Relaxed surfaces of Zr3Ni2Ge3 (Cmcm)

Miller indices refer to the conventional cell with roughly a = 3.9 Å, b = 10.0 Å, c = 13.4 Å. A slab's termination, or an adsorbate's site, needn't be the most stable one. Unless it was free, the lattice is the bulk crystal's, which may come from another functional.

A (010) slab (18 Ge, 12 Ni and 18 Zr atoms), relaxed in r2SCAN:
48
Lattice="3.9291 0 0 0 13.3062 0 0 0 28.524" pbc="T T F"
Zr 0 1.374 7.8
Zr 0 5.279 7.8
Ge 1.965 7.197 7.861
Ge 1.965 12.762 7.861
Ge 1.965 3.327 8.28
Zr 1.965 9.98 8.306
Ni 0 7.992 8.853
Ni 0 11.967 8.853
Ni 1.965 1.285 9.602
Ni 1.965 5.368 9.602
Ge 0 9.98 10.254
Zr 0 3.327 10.44
Ge 0 0.536 10.6
Ge 0 6.117 10.6
Zr 1.965 8.167 10.969
Zr 1.965 11.792 10.969
Zr 1.965 1.566 12.503
Zr 1.965 5.087 12.503
Ge 0 7.203 12.951
Ge 0 12.756 12.951
Zr 0 9.98 13.101
Ge 0 3.327 13.349
Ni 1.965 7.902 13.934
Ni 1.965 12.058 13.934
Ni 0 1.249 14.59
Ni 0 5.405 14.59
Ge 1.965 9.98 15.175
Zr 1.965 3.327 15.423
Ge 1.965 0.55 15.573
Ge 1.965 6.103 15.573
Zr 0 8.219 16.021
Zr 0 11.74 16.021
Zr 0 1.514 17.555
Zr 0 5.139 17.555
Ge 1.965 7.189 17.924
Ge 1.965 12.77 17.924
Zr 1.965 9.98 18.084
Ge 1.965 3.327 18.27
Ni 0 7.938 18.922
Ni 0 12.021 18.922
Ni 1.965 1.339 19.671
Ni 1.965 5.314 19.671
Zr 0 3.327 20.218
Ge 0 9.98 20.244
Ge 0 0.544 20.663
Ge 0 6.109 20.663
Zr 1.965 8.027 20.724
Zr 1.965 11.933 20.724

A (001) slab (6 Ge, 4 Ni and 6 Zr atoms), relaxed in r2SCAN:
16
Lattice="3.9291 0 0 1.9646 5.0049 0 0 0 27.2094" pbc="T T F"
Ge 1.965 3.992 7.554
Zr 1.965 0.851 8.34
Ni 3.929 3.02 8.379
Ge 3.929 1.482 10.241
Zr 1.965 3.606 10.285
Zr 1.965 0.746 12.081
Ni 3.929 2.828 12.259
Ge 1.965 3.795 13.081
Ge 3.929 1.21 14.128
Ni 1.965 2.177 14.951
Zr 3.929 4.259 15.128
Zr 3.929 1.399 16.924
Ge 1.965 3.523 16.969
Ni 1.965 1.985 18.831
Zr 3.929 4.154 18.869
Ge 3.929 1.013 19.655

A (130) slab (30 Ge, 20 Ni and 30 Zr atoms), relaxed in r2SCAN:
80
Lattice="7.7321 0 0 0 13.3062 0 0 0 26.9229" pbc="T T F"
Ge 2.157 0.577 7.718
Ge 2.157 6.076 7.718
Ni 4.401 1.147 7.925
Ni 4.401 5.506 7.925
Zr 7.387 1.581 7.999
Zr 7.387 5.072 7.999
Ge 5.314 3.327 8.222
Zr 2.448 3.327 8.266
Ge 2.615 9.98 8.301
Ge 5.83 7.298 8.535
Ge 5.83 12.661 8.535
Zr 5.309 9.98 8.843
Ni 3.527 7.797 9.034
Zr 0.735 8.137 9.025
Zr 0.735 11.823 9.025
Ni 3.527 12.162 9.034
Ni 1.663 1.218 10.039
Ni 1.663 5.435 10.039
Zr 4.485 1.553 10.353
Zr 4.485 5.101 10.353
Ge 7.2 0.531 10.568
Ge 7.2 6.122 10.568
Zr 7.355 3.327 10.662
Ge 7.45 9.98 10.829
Ge 2.46 3.327 11.046
Ge 2.746 7.217 11.229
Zr 2.598 9.98 11.153
Ge 2.746 12.743 11.229
Zr 5.418 8.2 11.486
Zr 5.418 11.759 11.486
Ni 0.591 7.921 11.761
Ni 0.591 12.039 11.761
Ni 6.383 1.272 12.601
Ni 6.383 5.381 12.601
Zr 1.495 1.525 12.905
Zr 1.495 5.128 12.905
Ge 4.238 0.551 13.111
Ge 4.238 6.102 13.111
Zr 4.365 3.327 13.241
Ge 4.487 9.98 13.389
Ge 7.218 3.327 13.534
Zr 7.341 9.98 13.682
Ge 7.468 7.204 13.812
Ge 7.468 12.755 13.812
Zr 2.479 8.178 14.018
Zr 2.479 11.781 14.018
Ni 5.323 7.925 14.322
Ni 5.323 12.034 14.322
Ni 3.383 1.267 15.162
Ni 3.383 5.386 15.162
Zr 6.288 1.547 15.437
Zr 6.288 5.106 15.437
Ge 1.228 0.564 15.693
Ge 1.228 6.089 15.693
Zr 1.376 3.327 15.77
Ge 1.514 9.98 15.877
Ge 4.256 3.327 16.094
Zr 4.351 9.98 16.261
Ge 4.506 7.184 16.355
Ge 4.506 12.775 16.355
Zr 7.221 8.206 16.569
Zr 7.221 11.754 16.569
Ni 2.311 7.872 16.884
Ni 2.311 12.088 16.884
Ni 0.447 1.144 17.889
Zr 3.239 1.483 17.898
Zr 3.239 5.17 17.898
Ni 0.447 5.509 17.889
Zr 6.397 3.327 18.08
Ge 5.876 0.645 18.388
Ge 5.876 6.008 18.388
Ge 1.359 3.327 18.622
Zr 1.526 9.98 18.657
Ge 6.392 9.98 18.701
Zr 4.319 8.234 18.923
Zr 4.319 11.725 18.923
Ni 7.305 7.8 18.998
Ni 7.305 12.159 18.998
Ge 1.817 7.23 19.205
Ge 1.817 12.729 19.205

A (041) slab (30 Ge, 20 Ni and 30 Zr atoms), relaxed in r2SCAN:
80
Lattice="3.9291 0 0 1.9646 27.0788 0 0 0 28.8622" pbc="T T F"
Zr 1.965 16.465 7.788
Ge 3.929 18.418 8.043
Ge 3.929 14.571 8.21
Zr 3.929 11.979 9.242
Ni 3.929 20.58 9.193
Ge 3.929 9.159 9.32
Ni 1.965 14.07 9.42
Ge 1.965 21.802 9.427
Zr 1.965 7.272 9.612
Ni 3.929 16.598 9.677
Zr 3.929 23.689 9.807
Zr 1.965 18.897 9.966
Ni 1.965 10.109 10.163
Zr 1.965 3.458 10.286
Ge 3.929 5.448 10.459
Ge 3.929 1.599 10.695
Ge 1.965 16.199 10.778
Ge 1.965 12.317 11.154
Ni 3.929 7.681 11.377
Zr 1.965 25.962 11.428
Zr 3.929 14.208 11.529
Ni 1.965 0.972 11.786
Zr 3.929 21.024 11.77
Ge 1.965 23.127 11.769
Ni 3.929 3.688 12.119
Ge 1.965 8.598 12.219
Zr 3.929 10.678 12.208
Zr 3.929 17.491 12.459
Ni 3.929 24.125 12.483
Zr 1.965 5.826 12.577
Ge 1.965 19.407 12.867
Ge 1.965 3.106 13.191
Ge 1.965 15.521 13.27
Ge 3.929 26.292 13.461
Ni 1.965 21.641 13.72
Zr 3.929 1.122 13.882
Zr 1.965 12.827 13.945
Zr 3.929 7.95 14.286
Ge 1.965 10.052 14.384
Ni 3.929 15.005 14.359
Ni 1.965 17.624 14.503
Ge 3.929 22.577 14.479
Zr 1.965 24.679 14.576
Zr 3.929 19.802 14.917
Zr 3.929 4.428 14.981
Ni 3.929 10.988 15.143
Ge 1.965 6.337 15.402
Ge 3.929 17.108 15.592
Ge 1.965 2.444 15.671
Ge 3.929 13.222 15.995
Zr 3.929 26.803 16.285
Ni 1.965 8.504 16.379
Zr 1.965 15.138 16.403
Ge 3.929 24.032 16.643
Ni 3.929 1.862 16.743
Zr 1.965 21.952 16.654
Ni 1.965 4.578 17.076
Ge 3.929 9.502 17.093
Zr 1.965 11.605 17.092
Zr 1.965 18.421 17.333
Zr 3.929 6.667 17.434
Ni 1.965 24.948 17.485
Ge 3.929 20.312 17.709
Ge 3.929 16.43 18.085
Ge 3.929 3.951 18.167
Ge 3.929 0.102 18.403
Zr 1.965 2.093 18.576
Ni 3.929 22.521 18.7
Zr 3.929 13.732 18.896
Zr 1.965 8.94 19.056
Ni 1.965 16.031 19.185
Zr 3.929 25.357 19.25
Ge 3.929 10.827 19.435
Ni 3.929 18.559 19.442
Ge 1.965 23.47 19.542
Zr 1.965 20.65 19.62
Ni 1.965 12.049 19.669
Ge 1.965 18.058 20.652
Ge 1.965 14.212 20.819
Zr 3.929 16.164 21.075
